Relaxed crystal structures

RbPt5Ge2 (Immm), relaxed in r2SCAN:
{"group": "Immm", "cell": {"a": 3.981, "b": 7.26, "c": 10.1}, "sites": [["Rb", "2a", 0, 0, 0], ["Pt", "2d", 0.5, 0, 0.5], ["Pt", "8l", 0, 0.1906, 0.3453], ["Ge", "4j", 0.5, 0, 0.2563]]}

RbPt5Ge2 (P4/mmm), relaxed in r2SCAN:
{"group": "P4/mmm", "cell": {"a": 3.978, "c": 10.882}, "sites": [["Rb", "1a", 0, 0, 0], ["Pt", "1b", 0, 0, 0.5], ["Pt", "4i", 0, 0.5, 0.336], ["Ge", "2h", 0.5, 0.5, 0.2044]]}

RbPt10Ge4 (P4/mmm), no spin, relaxed in r2SCAN:
{"group": "P4/mmm", "cell": {"a": 5.536, "c": 11.322}, "sites": [["Rb", "1a", 0, 0, 0], ["Pt", "1b", 0, 0, 0.5], ["Pt", "1d", 0.5, 0.5, 0.5], ["Pt", "8r", 0.2501, 0.2501, 0.3398], ["Ge", "4i", 0, 0.5, 0.2075]]}

RbPt5Ge2 (P4/mmm), relaxed in PBEsol:
{"group": "P4/mmm", "cell": {"a": 3.937, "c": 10.753}, "sites": [["Rb", "1a", 0, 0, 0], ["Pt", "1b", 0, 0, 0.5], ["Pt", "4i", 0, 0.5, 0.3349], ["Ge", "2h", 0.5, 0.5, 0.1983]]}

Pt5Ge2 (C2/c), relaxed in PBEsol:
{"group": "C2/c", "cell": {"a": 10.729, "b": 5.568, "c": 7.448, "beta": 94.05}, "sites": [["Pt", "4e", 0, 0.0947, 0.25], ["Pt", "8f", 0.123, 0.2508, 0.9499], ["Pt", "8f", 0.1316, 0.2343, 0.5716], ["Ge", "8f", 0.1712, 0.3977, 0.2599]]}
